Relaxed structures from a DFT study of an adlayer of NH2 on Ni/Si-terminated NiSi(111)

They can include metastable forms and reference structures, such as a clean host or a free molecule. Learned potentials proposed many of the starting structures, and made any amorphous part.

A slab (H20N10Ni42Si48), relaxed in rev-vdW-DF2 with the first 51 atoms held:
120
Lattice="12.2077 0 0 -3.6401 9.4845 0 0 0 25" pbc="T T F"
Si 10.925 0.632 6
Si 5.643 3.794 6
Si 0.36 6.955 6
Ni 10.224 2.833 6.214
Ni 4.942 5.995 6.214
Ni -0.341 9.156 6.214
Si 5.426 0.475 6.349
Si 0.144 3.637 6.349
Si 7.069 6.798 6.349
Si 1.746 1.488 6.425
Si 8.671 4.65 6.425
Si 3.389 7.811 6.425
Ni 3.874 2.291 6.56
Ni -1.409 5.453 6.56
Ni 5.516 8.614 6.56
Si 8.455 1.331 6.774
Si 3.172 4.492 6.774
Si -2.11 7.654 6.774
Ni 6.365 2.25 7.511
Ni 1.083 5.412 7.511
Ni 8.008 8.573 7.511
Ni -0.119 1.743 7.78
Ni 6.806 4.905 7.78
Ni 1.523 8.066 7.78
Si 9.998 2.662 8.517
Si 4.716 5.824 8.517
Si -0.567 8.985 8.517
Ni 2.372 1.702 8.731
Ni 9.297 4.863 8.731
Ni 4.015 8.025 8.731
Si 6.102 0.357 8.942
Si 4.499 2.505 8.866
Si 0.82 3.518 8.942
Si -0.783 5.667 8.866
Si 7.745 6.68 8.942
Si 6.142 8.828 8.866
Ni 8.229 1.16 9.077
Ni 2.947 4.321 9.077
Ni -2.336 7.483 9.077
Si 0.603 0.2 9.291
Si 7.528 3.361 9.291
Si 2.246 6.522 9.291
Ni 10.721 1.119 10.028
Ni 5.438 4.28 10.028
Ni 0.156 7.441 10.028
Ni 4.236 0.612 10.296
Ni -1.046 3.773 10.296
Ni 5.879 6.934 10.296
Si 2.147 1.531 11.033
Si 9.072 4.692 11.033
Si 3.789 7.854 11.033
Ni 6.698 0.591 11.194
Ni 1.424 3.749 11.245
Si 8.831 1.371 11.395
Si 5.101 2.394 11.44
Si 3.561 4.523 11.409
Si -0.104 5.566 11.369
Ni 8.33 6.882 11.375
Si -1.71 7.68 11.384
Si 6.786 8.729 11.375
Ni 7.286 3.173 11.542
Ni 0.391 0.036 11.632
Ni 2.041 6.37 11.597
Si -0.285 2.238 11.75
Si 6.564 5.369 11.789
Si 1.319 8.561 11.775
Ni 9.748 3.101 12.632
Ni 4.503 6.252 12.691
Ni -0.829 9.412 12.682
Ni -1.95 5.751 12.783
Ni 4.903 8.962 12.811
Ni 3.233 2.679 12.914
Si 6.507 0.329 13.527
Ni 0.443 5.651 13.545
Ni 5.718 2.506 13.615
Ni 7.361 8.735 13.568
Si 8.511 6.817 13.831
Si 9.716 1.111 13.924
Ni -0.334 1.849 13.936
Si 7.817 3.025 13.898
Si 2.568 6.139 13.923
Ni 1.16 8.192 13.948
Ni 6.576 4.954 14.012
Si -2.7 9.217 13.958
Si 1.508 3.693 14.197
Si -1.062 4.075 14.199
Si 4.322 4.327 14.196
Si 5.73 7.355 14.232
Si 4.139 0.976 14.26
Si -1.027 7.362 14.25
N 7.998 5.768 15.222
N 8.675 1.99 15.28
N 2.344 7.272 15.346
N 0.73 0.804 15.4
H 8.714 5.134 15.605
H 3.203 7.734 15.68
H 1.607 1.154 15.817
H 9.254 2.645 15.843
H 8.039 1.432 15.863
N 10.597 4.188 15.917
N 5.361 7.372 15.948
N 3.718 1.091 16
N 1.667 3.708 16.003
N 4.413 4.523 15.975
H 7.481 6.233 15.977
N -1.213 7.21 16.046
H 0.102 0.436 16.117
H 1.902 6.778 16.127
H -1.482 5.155 16.27
H 2.057 2.862 16.428
H 5.116 3.925 16.415
H 3.492 4.424 16.431
H 5.053 6.474 16.354
H 3.816 0.205 16.504
H 4.262 1.806 16.49
H 0.807 3.962 16.492
H -1.959 7.743 16.499
H -1.141 3.539 16.554
H -0.346 7.351 16.569
H 5.865 7.98 16.59

A slab (H20N10Ni42Si48), relaxed in rev-vdW-DF2 with the first 51 atoms held:
120
Lattice="12.2077 0 0 -3.6401 9.4845 0 0 0 25" pbc="T T F"
Si 10.925 0.632 6
Si 5.643 3.794 6
Si 0.36 6.955 6
Ni 10.224 2.833 6.214
Ni 4.942 5.995 6.214
Ni -0.341 9.156 6.214
Si 5.426 0.475 6.349
Si 0.144 3.637 6.349
Si 7.069 6.798 6.349
Si 1.746 1.488 6.425
Si 8.671 4.65 6.425
Si 3.389 7.811 6.425
Ni 3.874 2.291 6.56
Ni -1.409 5.453 6.56
Ni 5.516 8.614 6.56
Si 8.455 1.331 6.774
Si 3.172 4.492 6.774
Si -2.11 7.654 6.774
Ni 6.365 2.25 7.511
Ni 1.083 5.412 7.511
Ni 8.008 8.573 7.511
Ni -0.119 1.743 7.78
Ni 6.806 4.905 7.78
Ni 1.523 8.066 7.78
Si 9.998 2.662 8.517
Si 4.716 5.824 8.517
Si -0.567 8.985 8.517
Ni 2.372 1.702 8.731
Ni 9.297 4.863 8.731
Ni 4.015 8.025 8.731
Si 6.102 0.357 8.942
Si 4.499 2.505 8.866
Si 0.82 3.518 8.942
Si -0.783 5.667 8.866
Si 7.745 6.68 8.942
Si 6.142 8.828 8.866
Ni 8.229 1.16 9.077
Ni 2.947 4.321 9.077
Ni -2.336 7.483 9.077
Si 0.603 0.2 9.291
Si 7.528 3.361 9.291
Si 2.246 6.522 9.291
Ni 10.721 1.119 10.028
Ni 5.438 4.28 10.028
Ni 0.156 7.441 10.028
Ni 4.236 0.612 10.296
Ni -1.046 3.773 10.296
Ni 5.879 6.934 10.296
Si 2.147 1.531 11.033
Si 9.072 4.692 11.033
Si 3.789 7.854 11.033
Ni 1.454 3.773 11.174
Ni 8.378 6.927 11.206
Ni 6.696 0.585 11.271
Si 8.831 1.364 11.429
Si 5.201 2.395 11.39
Si 3.579 4.536 11.417
Si -0.12 5.565 11.376
Si -1.702 7.702 11.397
Si 6.782 8.723 11.402
Ni 0.385 0.051 11.602
Ni 7.341 3.21 11.622
Ni 2.053 6.356 11.604
Si -0.275 2.253 11.724
Si 6.613 5.408 11.754
Si 1.325 8.545 11.801
Ni 9.741 3.122 12.666
Ni -0.824 9.396 12.724
Ni 3.355 2.54 12.802
Ni -1.968 5.742 12.844
Ni 4.394 6.255 12.783
Ni 4.884 8.942 12.875
Si 1.31 3.422 13.468
Ni 0.49 5.571 13.521
Si 8.239 6.664 13.514
Ni 5.87 2.37 13.588
Ni 7.381 8.773 13.588
Si 9.709 1.103 13.915
Ni -0.365 1.825 13.882
Si 4.471 4.146 13.915
Ni 6.495 5.108 13.94
Ni 1.124 8.119 13.967
Si -2.718 9.319 13.969
Si 6.632 0.189 14.072
Si 7.914 3.112 14.153
Si -1.054 4.071 14.234
Si 2.545 6.096 14.174
Si -1.046 7.345 14.184
Si 4.226 0.921 14.266
Si 5.784 7.311 14.285
N 8.856 1.933 15.321
N 0.755 0.969 15.402
N 3.438 4.757 15.361
N 7.606 4.39 15.455
N 1.93 7.139 15.549
H 1.625 1.417 15.729
H 2.824 4.069 15.815
H 8.436 4.901 15.78
N 7.003 0.134 15.879
H 8.179 1.322 15.87
H 9.492 2.538 15.876
N 3.762 1.174 15.983
N -1.379 4.129 15.99
N -1.356 7.205 15.969
H 3.981 5.28 16.062
H 1.278 6.61 16.136
N 5.528 7.389 16.068
H 2.577 7.683 16.126
H 0.218 0.595 16.187
H 3.933 8.824 16.202
H 7.133 3.972 16.262
H -1.351 5.112 16.315
H -2.305 7.449 16.267
H 3.56 0.339 16.538
H 6.198 0.281 16.493
H 4.391 1.786 16.508
H -0.692 3.59 16.525
H 5.885 6.545 16.527
H 6.032 8.178 16.486
H -0.695 7.718 16.558

A slab (H20N10Ni42Si48), relaxed in rev-vdW-DF2 with the first 51 atoms held:
120
Lattice="12.2077 0 0 -3.6401 9.4845 0 0 0 25" pbc="T T F"
Si 10.925 0.632 6
Si 5.643 3.794 6
Si 0.36 6.955 6
Ni 10.224 2.833 6.214
Ni 4.942 5.995 6.214
Ni -0.341 9.156 6.214
Si 5.426 0.475 6.349
Si 0.144 3.637 6.349
Si 7.069 6.798 6.349
Si 1.746 1.488 6.425
Si 8.671 4.65 6.425
Si 3.389 7.811 6.425
Ni 3.874 2.291 6.56
Ni -1.409 5.453 6.56
Ni 5.516 8.614 6.56
Si 8.455 1.331 6.774
Si 3.172 4.492 6.774
Si -2.11 7.654 6.774
Ni 6.365 2.25 7.511
Ni 1.083 5.412 7.511
Ni 8.008 8.573 7.511
Ni -0.119 1.743 7.78
Ni 6.806 4.905 7.78
Ni 1.523 8.066 7.78
Si 9.998 2.662 8.517
Si 4.716 5.824 8.517
Si -0.567 8.985 8.517
Ni 2.372 1.702 8.731
Ni 9.297 4.863 8.731
Ni 4.015 8.025 8.731
Si 6.102 0.357 8.942
Si 4.499 2.505 8.866
Si 0.82 3.518 8.942
Si -0.783 5.667 8.866
Si 7.745 6.68 8.942
Si 6.142 8.828 8.866
Ni 8.229 1.16 9.077
Ni 2.947 4.321 9.077
Ni -2.336 7.483 9.077
Si 0.603 0.2 9.291
Si 7.528 3.361 9.291
Si 2.246 6.522 9.291
Ni 10.721 1.119 10.028
Ni 5.438 4.28 10.028
Ni 0.156 7.441 10.028
Ni 4.236 0.612 10.296
Ni -1.046 3.773 10.296
Ni 5.879 6.934 10.296
Si 2.147 1.531 11.033
Si 9.072 4.692 11.033
Si 3.789 7.854 11.033
Ni 6.724 0.603 11.238
Ni 1.424 3.759 11.252
Ni 8.325 6.9 11.265
Si 8.862 1.371 11.391
Si 5.135 2.41 11.368
Si 3.561 4.546 11.391
Si -0.172 5.573 11.403
Si -1.739 7.676 11.411
Si 6.797 8.726 11.385
Ni 0.39 0.046 11.595
Ni 7.317 3.209 11.594
Ni 2.021 6.38 11.587
Si 1.326 8.559 11.75
Si -0.34 2.23 11.795
Si 6.595 5.385 11.763
Ni 9.747 3.094 12.686
Ni 4.489 6.244 12.696
Ni -0.806 9.417 12.667
Ni 3.282 2.639 12.831
Ni 4.939 8.938 12.815
Ni -2.058 5.832 12.904
Ni 5.701 2.486 13.514
Ni 0.43 5.658 13.54
Ni 7.353 8.836 13.546
Si 6.598 0.369 13.578
Si 1.293 3.53 13.599
Si 7.835 2.869 13.923
Ni 6.528 5.012 13.934
Si 2.557 6.152 13.93
Ni 1.237 8.21 13.922
Si -2.711 9.285 13.922
Ni -0.434 1.89 13.992
Si 4.162 0.959 14.249
Si 9.542 1.071 14.24
Si 4.284 4.276 14.17
Si 8.452 6.888 14.212
Si 5.86 7.258 14.242
Si -0.974 7.449 14.224
Si -1.141 4.144 14.269
N 7.62 3.982 15.343
N 0.722 0.892 15.366
N 2.33 7.267 15.375
H 1.608 1.289 15.727
H 8.487 4.368 15.749
H 3.154 7.767 15.727
N 3.73 1.214 15.94
N 9.321 0.955 16.022
N 4.128 4.211 15.965
N -1.533 4.356 15.985
N 8.515 6.869 16.005
N -0.945 7.399 16.013
N 5.509 7.416 15.957
H 0.248 0.383 16.119
H 7.031 3.588 16.081
H 1.79 6.856 16.142
H 3.927 2.183 16.241
H 5.42 8.38 16.312
H 8.56 1.493 16.442
H 3.275 4.578 16.39
H -1.129 5.231 16.352
H 9.001 6.078 16.435
H 4.908 6.741 16.427
H 7.571 6.961 16.406
H -0.18 7.942 16.417
H 4.942 4.534 16.492
H -1.839 7.639 16.463
H 4.076 0.546 16.629
H 10.173 1.108 16.566
H -1.307 3.57 16.597

A slab (H24N12Ni42Si48), relaxed in rev-vdW-DF2 with the first 51 atoms held:
126
Lattice="12.2077 0 0 -3.6401 9.4845 0 0 0 25" pbc="T T F"
Si 10.925 0.632 6
Si 5.643 3.794 6
Si 0.36 6.955 6
Ni 10.224 2.833 6.214
Ni 4.942 5.995 6.214
Ni -0.341 9.156 6.214
Si 5.426 0.475 6.349
Si 0.144 3.637 6.349
Si 7.069 6.798 6.349
Si 1.746 1.488 6.425
Si 8.671 4.65 6.425
Si 3.389 7.811 6.425
Ni 3.874 2.291 6.56
Ni -1.409 5.453 6.56
Ni 5.516 8.614 6.56
Si 8.455 1.331 6.774
Si 3.172 4.492 6.774
Si -2.11 7.654 6.774
Ni 6.365 2.25 7.511
Ni 1.083 5.412 7.511
Ni 8.008 8.573 7.511
Ni -0.119 1.743 7.78
Ni 6.806 4.905 7.78
Ni 1.523 8.066 7.78
Si 9.998 2.662 8.517
Si 4.716 5.824 8.517
Si -0.567 8.985 8.517
Ni 2.372 1.702 8.731
Ni 9.297 4.863 8.731
Ni 4.015 8.025 8.731
Si 6.102 0.357 8.942
Si 4.499 2.505 8.866
Si 0.82 3.518 8.942
Si -0.783 5.667 8.866
Si 7.745 6.68 8.942
Si 6.142 8.828 8.866
Ni 8.229 1.16 9.077
Ni 2.947 4.321 9.077
Ni -2.336 7.483 9.077
Si 0.603 0.2 9.291
Si 7.528 3.361 9.291
Si 2.246 6.522 9.291
Ni 10.721 1.119 10.028
Ni 5.438 4.28 10.028
Ni 0.156 7.441 10.028
Ni 4.236 0.612 10.296
Ni -1.046 3.773 10.296
Ni 5.879 6.934 10.296
Si 2.147 1.531 11.033
Si 9.072 4.692 11.033
Si 3.789 7.854 11.033
Ni 6.685 0.581 11.268
Ni 1.4 3.741 11.274
Ni 8.325 6.9 11.271
Si 8.835 1.325 11.389
Si 5.131 2.406 11.378
Si 3.554 4.501 11.4
Si -0.158 5.569 11.378
Si -1.736 7.653 11.408
Si 6.786 8.726 11.371
Ni 0.407 0.025 11.586
Ni 7.324 3.181 11.587
Ni 2.045 6.345 11.582
Si -0.316 2.207 11.729
Si 6.611 5.37 11.748
Si 1.33 8.53 11.719
Ni 9.79 3.047 12.654
Ni 4.522 6.231 12.66
Ni -0.772 9.381 12.667
Ni 3.261 2.627 12.859
Ni -2.028 5.783 12.893
Ni 4.915 8.929 12.855
Ni 5.729 2.439 13.505
Ni 0.476 5.594 13.481
Ni 7.401 8.772 13.489
Ni -0.393 1.824 13.882
Si 7.869 2.821 13.884
Ni 6.624 5.003 13.918
Si 2.619 6.041 13.917
Ni 1.286 8.126 13.86
Si -2.663 9.24 13.918
Si 6.772 0.411 14.129
Si 9.616 1.067 14.136
Si 1.538 3.639 14.14
Si 4.23 0.898 14.225
Si -1.043 4.067 14.212
Si 4.376 4.256 14.154
Si 8.49 6.848 14.215
Si 5.888 7.242 14.225
Si -0.921 7.391 14.168
N 0.664 0.829 15.327
N 7.728 3.929 15.31
N 2.261 7.096 15.34
H 1.255 1.585 15.743
H 8.635 4.277 15.667
H 2.889 7.797 15.783
N 6.921 0.149 15.906
N 9.603 1.117 15.93
N 1.651 3.374 15.922
N -1.485 4.297 15.936
H 0.082 0.385 16.041
N 3.953 0.981 15.97
N 4.396 4.264 15.968
H 1.606 6.685 16.011
N 8.55 6.88 16.014
N -0.878 7.358 15.954
N 5.567 7.434 15.96
H 7.227 3.472 16.079
H -1.191 5.238 16.25
H 4.834 8.123 16.18
H 3.079 0.569 16.302
H 7.745 0.634 16.294
H 4.034 1.935 16.338
H 2.598 3.476 16.3
H 10.081 0.346 16.403
H 6.055 0.403 16.399
H 9.829 2.013 16.363
H 5.34 4.224 16.36
H 3.902 5.046 16.409
H 7.636 7.146 16.405
H -1.795 7.54 16.392
H -0.145 7.936 16.371
H 0.994 3.926 16.476
H 8.879 6.035 16.486
H 5.366 6.567 16.461
H -1.103 3.602 16.584

A slab (H24N12Ni42Si48), relaxed in rev-vdW-DF2 with the first 51 atoms held:
126
Lattice="12.2077 0 0 -3.6401 9.4845 0 0 0 25" pbc="T T F"
Si 10.925 0.632 6
Si 5.643 3.794 6
Si 0.36 6.955 6
Ni 10.224 2.833 6.214
Ni 4.942 5.995 6.214
Ni -0.341 9.156 6.214
Si 5.426 0.475 6.349
Si 0.144 3.637 6.349
Si 7.069 6.798 6.349
Si 1.746 1.488 6.425
Si 8.671 4.65 6.425
Si 3.389 7.811 6.425
Ni 3.874 2.291 6.56
Ni -1.409 5.453 6.56
Ni 5.516 8.614 6.56
Si 8.455 1.331 6.774
Si 3.172 4.492 6.774
Si -2.11 7.654 6.774
Ni 6.365 2.25 7.511
Ni 1.083 5.412 7.511
Ni 8.008 8.573 7.511
Ni -0.119 1.743 7.78
Ni 6.806 4.905 7.78
Ni 1.523 8.066 7.78
Si 9.998 2.662 8.517
Si 4.716 5.824 8.517
Si -0.567 8.985 8.517
Ni 2.372 1.702 8.731
Ni 9.297 4.863 8.731
Ni 4.015 8.025 8.731
Si 6.102 0.357 8.942
Si 4.499 2.505 8.866
Si 0.82 3.518 8.942
Si -0.783 5.667 8.866
Si 7.745 6.68 8.942
Si 6.142 8.828 8.866
Ni 8.229 1.16 9.077
Ni 2.947 4.321 9.077
Ni -2.336 7.483 9.077
Si 0.603 0.2 9.291
Si 7.528 3.361 9.291
Si 2.246 6.522 9.291
Ni 10.721 1.119 10.028
Ni 5.438 4.28 10.028
Ni 0.156 7.441 10.028
Ni 4.236 0.612 10.296
Ni -1.046 3.773 10.296
Ni 5.879 6.934 10.296
Si 2.147 1.531 11.033
Si 9.072 4.692 11.033
Si 3.789 7.854 11.033
Ni 6.681 0.58 11.266
Ni 1.398 3.742 11.266
Ni 8.323 6.903 11.266
Si 8.834 1.331 11.393
Si 5.126 2.406 11.382
Si 3.551 4.492 11.393
Si -0.156 5.567 11.382
Si -1.732 7.654 11.393
Si 6.769 8.729 11.382
Ni 0.394 0.014 11.581
Ni 7.319 3.176 11.581
Ni 2.037 6.337 11.581
Si -0.306 2.207 11.738
Si 6.619 5.368 11.739
Si 1.336 8.53 11.739
Ni 9.811 3.057 12.644
Ni 4.528 6.218 12.644
Ni -0.755 9.379 12.644
Ni 3.25 2.634 12.857
Ni -2.032 5.796 12.857
Ni 4.893 8.957 12.857
Ni 5.723 2.463 13.514
Ni 0.44 5.625 13.514
Ni 7.365 8.786 13.515
Ni -0.316 1.86 13.905
Si 7.886 2.837 13.866
Ni 6.609 5.021 13.905
Si 2.604 5.998 13.866
Ni 1.328 8.183 13.905
Si -2.679 9.159 13.866
Si 6.8 0.496 14.181
Si 4.205 0.942 14.215
Si 9.655 1.11 14.171
Si 1.517 3.657 14.181
Si -1.077 4.104 14.215
Si 4.372 4.271 14.171
Si 8.442 6.819 14.18
Si 5.848 7.265 14.215
Si -0.91 7.432 14.171
N 0.752 0.787 15.275
N 7.677 3.948 15.275
N 2.395 7.109 15.275
H 1.629 1.17 15.658
H 8.555 4.331 15.659
H 3.273 7.492 15.659
N 3.696 1.015 15.918
N 9.69 1.289 15.948
N -1.585 4.177 15.918
N 4.408 4.448 15.949
N 5.338 7.337 15.918
N -0.873 7.609 15.949
H 0.23 0.33 16.028
N 6.946 0.439 15.988
H 7.156 3.491 16.028
N 1.665 3.599 15.988
H 1.874 6.652 16.029
N 8.59 6.761 15.988
H 3.484 0.083 16.311
H 2.247 2.813 16.303
H 10.41 3.244 16.311
H 9.172 5.975 16.302
H 5.126 6.405 16.31
H 3.888 9.137 16.303
H 6.029 0.335 16.433
H 10.36 0.692 16.436
H 8.766 1.234 16.399
H 0.748 3.495 16.433
H 5.078 3.85 16.436
H 3.485 4.394 16.401
H 7.673 6.656 16.433
H -0.203 7.013 16.436
H -1.797 7.554 16.401
H 4.261 1.58 16.554
H -1.02 4.741 16.554
H 5.903 7.902 16.555

A slab (H24N12Ni42Si48), relaxed in rev-vdW-DF2 with the first 51 atoms held:
126
Lattice="12.2077 0 0 -3.6401 9.4845 0 0 0 25" pbc="T T F"
Si 10.925 0.632 6
Si 5.643 3.794 6
Si 0.36 6.955 6
Ni 10.224 2.833 6.214
Ni 4.942 5.995 6.214
Ni -0.341 9.156 6.214
Si 5.426 0.475 6.349
Si 0.144 3.637 6.349
Si 7.069 6.798 6.349
Si 1.746 1.488 6.425
Si 8.671 4.65 6.425
Si 3.389 7.811 6.425
Ni 3.874 2.291 6.56
Ni -1.409 5.453 6.56
Ni 5.516 8.614 6.56
Si 8.455 1.331 6.774
Si 3.172 4.492 6.774
Si -2.11 7.654 6.774
Ni 6.365 2.25 7.511
Ni 1.083 5.412 7.511
Ni 8.008 8.573 7.511
Ni -0.119 1.743 7.78
Ni 6.806 4.905 7.78
Ni 1.523 8.066 7.78
Si 9.998 2.662 8.517
Si 4.716 5.824 8.517
Si -0.567 8.985 8.517
Ni 2.372 1.702 8.731
Ni 9.297 4.863 8.731
Ni 4.015 8.025 8.731
Si 6.102 0.357 8.942
Si 4.499 2.505 8.866
Si 0.82 3.518 8.942
Si -0.783 5.667 8.866
Si 7.745 6.68 8.942
Si 6.142 8.828 8.866
Ni 8.229 1.16 9.077
Ni 2.947 4.321 9.077
Ni -2.336 7.483 9.077
Si 0.603 0.2 9.291
Si 7.528 3.361 9.291
Si 2.246 6.522 9.291
Ni 10.721 1.119 10.028
Ni 5.438 4.28 10.028
Ni 0.156 7.441 10.028
Ni 4.236 0.612 10.296
Ni -1.046 3.773 10.296
Ni 5.879 6.934 10.296
Si 2.147 1.531 11.033
Si 9.072 4.692 11.033
Si 3.789 7.854 11.033
Ni 6.684 0.578 11.277
Ni 1.403 3.739 11.273
Ni 8.327 6.902 11.273
Si 8.835 1.334 11.404
Si 5.136 2.405 11.371
Si 3.552 4.495 11.403
Si -0.149 5.568 11.373
Si -1.73 7.66 11.404
Si 6.777 8.729 11.373
Ni 0.408 0.024 11.59
Ni 7.335 3.184 11.587
Ni 2.049 6.348 11.59
Si -0.323 2.208 11.722
Si 6.606 5.369 11.718
Si 1.316 8.531 11.732
Ni 9.785 3.062 12.679
Ni 4.507 6.223 12.676
Ni -0.784 9.388 12.685
Ni 3.269 2.615 12.873
Ni -2.021 5.779 12.872
Ni 4.903 8.941 12.873
Ni 5.755 2.456 13.483
Ni 0.468 5.612 13.487
Ni 7.386 8.787 13.489
Ni -0.352 1.835 13.868
Si 7.887 2.885 13.948
Ni 6.582 4.998 13.862
Si 2.607 6.048 13.932
Ni 1.272 8.149 13.883
Si -2.685 9.201 13.945
Si 6.797 0.462 14.132
Si 1.527 3.624 14.137
Si 4.355 4.254 14.146
Si 8.435 6.79 14.147
Si -0.945 7.402 14.145
Si 4.252 0.915 14.229
Si 9.629 1.094 14.156
Si -1.035 4.075 14.226
Si 5.887 7.242 14.223
N 0.654 0.813 15.331
N 7.598 3.976 15.338
N 2.29 7.124 15.343
H 1.281 1.525 15.754
H 8.222 4.699 15.753
H 2.9 7.852 15.768
N 6.923 0.191 15.928
N 9.786 1.127 15.941
N 1.643 3.351 15.929
N 4.534 4.276 15.929
N 8.568 6.527 15.924
N -0.936 7.379 15.937
H -0.043 0.501 16.012
N 3.98 1.124 15.981
H 6.86 3.712 15.996
N -1.303 4.185 15.976
H 1.643 6.742 16.036
N 5.607 7.36 15.975
H 3.139 1.652 16.241
H 4.809 7.943 16.248
H 7.814 0.533 16.294
H 2.474 3.78 16.34
H 10.196 4.867 16.268
H 9.451 6.926 16.282
H 9.92 0.226 16.41
H 6.164 0.66 16.433
H 10.706 3.28 16.411
H 4.576 3.351 16.372
H 0.803 3.702 16.408
H 5.524 6.448 16.433
H -0.454 6.604 16.398
H 7.765 6.917 16.429
H -0.81 8.26 16.433
H 9.242 1.776 16.511
H 4.015 4.946 16.498
H 4.055 0.291 16.569

A slab (H24N12Ni42Si48), relaxed in rev-vdW-DF2 with the first 51 atoms held:
126
Lattice="12.2077 0 0 -3.6401 9.4845 0 0 0 25" pbc="T T F"
Si 10.925 0.632 6
Si 5.643 3.794 6
Si 0.36 6.955 6
Ni 10.224 2.833 6.214
Ni 4.942 5.995 6.214
Ni -0.341 9.156 6.214
Si 5.426 0.475 6.349
Si 0.144 3.637 6.349
Si 7.069 6.798 6.349
Si 1.746 1.488 6.425
Si 8.671 4.65 6.425
Si 3.389 7.811 6.425
Ni 3.874 2.291 6.56
Ni -1.409 5.453 6.56
Ni 5.516 8.614 6.56
Si 8.455 1.331 6.774
Si 3.172 4.492 6.774
Si -2.11 7.654 6.774
Ni 6.365 2.25 7.511
Ni 1.083 5.412 7.511
Ni 8.008 8.573 7.511
Ni -0.119 1.743 7.78
Ni 6.806 4.905 7.78
Ni 1.523 8.066 7.78
Si 9.998 2.662 8.517
Si 4.716 5.824 8.517
Si -0.567 8.985 8.517
Ni 2.372 1.702 8.731
Ni 9.297 4.863 8.731
Ni 4.015 8.025 8.731
Si 6.102 0.357 8.942
Si 4.499 2.505 8.866
Si 0.82 3.518 8.942
Si -0.783 5.667 8.866
Si 7.745 6.68 8.942
Si 6.142 8.828 8.866
Ni 8.229 1.16 9.077
Ni 2.947 4.321 9.077
Ni -2.336 7.483 9.077
Si 0.603 0.2 9.291
Si 7.528 3.361 9.291
Si 2.246 6.522 9.291
Ni 10.721 1.119 10.028
Ni 5.438 4.28 10.028
Ni 0.156 7.441 10.028
Ni 4.236 0.612 10.296
Ni -1.046 3.773 10.296
Ni 5.879 6.934 10.296
Si 2.147 1.531 11.033
Si 9.072 4.692 11.033
Si 3.789 7.854 11.033
Ni 6.68 0.578 11.264
Ni 1.401 3.745 11.271
Ni 8.325 6.9 11.275
Si 8.831 1.318 11.395
Si 5.135 2.405 11.375
Si 3.554 4.493 11.391
Si -0.159 5.571 11.37
Si -1.733 7.663 11.407
Si 6.776 8.726 11.383
Ni 0.401 0.026 11.584
Ni 7.324 3.178 11.584
Ni 2.044 6.341 11.58
Si -0.307 2.208 11.733
Si 1.332 8.528 11.721
Si 6.613 5.367 11.752
Ni 9.796 3.053 12.63
Ni 4.521 6.217 12.645
Ni -0.754 9.381 12.674
Ni 3.265 2.616 12.85
Ni -2.018 5.798 12.882
Ni 4.895 8.931 12.869
Ni 5.736 2.449 13.505
Ni 0.466 5.572 13.476
Ni 7.395 8.767 13.498
Ni -0.407 1.813 13.889
Si 7.894 2.845 13.868
Ni 6.603 5.007 13.927
Si 2.603 5.974 13.889
Ni 1.361 8.163 13.873
Si -2.66 9.243 13.908
Si 1.495 3.579 14.129
Si -0.869 7.401 14.15
Si 6.833 0.509 14.213
Si 4.233 0.917 14.224
Si 9.609 1.05 14.182
Si -1.071 4.063 14.215
Si 4.367 4.246 14.155
Si 8.489 6.844 14.195
Si 5.869 7.236 14.216
N 0.621 0.802 15.34
N 7.716 3.934 15.3
N 2.387 7.094 15.295
H 8.612 4.306 15.659
H 3.25 7.484 15.705
H 1.209 1.555 15.769
N 1.624 3.332 15.913
N -1.524 4.338 15.919
N -0.813 7.383 15.937
N 5.391 7.463 15.922
H 0.078 0.29 16.042
N 6.894 0.513 16.011
N 3.922 0.994 15.965
N 9.655 1.001 15.969
N 4.382 4.268 15.967
H 1.756 6.74 16.021
N 8.609 6.851 15.997
H 7.242 3.423 16.053
H 3.036 0.586 16.27
H 3.989 1.948 16.337
H 2.56 3.513 16.295
H -1.111 5.208 16.287
H -0.088 7.985 16.337
H 5.747 8.358 16.294
H 5.941 0.523 16.403
H 10.493 1.404 16.389
H 5.318 4.15 16.362
H 3.964 5.101 16.394
H 9.028 6.017 16.415
H -1.726 7.561 16.382
H 3.775 9.224 16.432
H 8.799 1.302 16.452
H 0.918 3.839 16.451
H 7.71 7.029 16.451
H 10.788 3.57 16.584
H 5.572 6.695 16.571
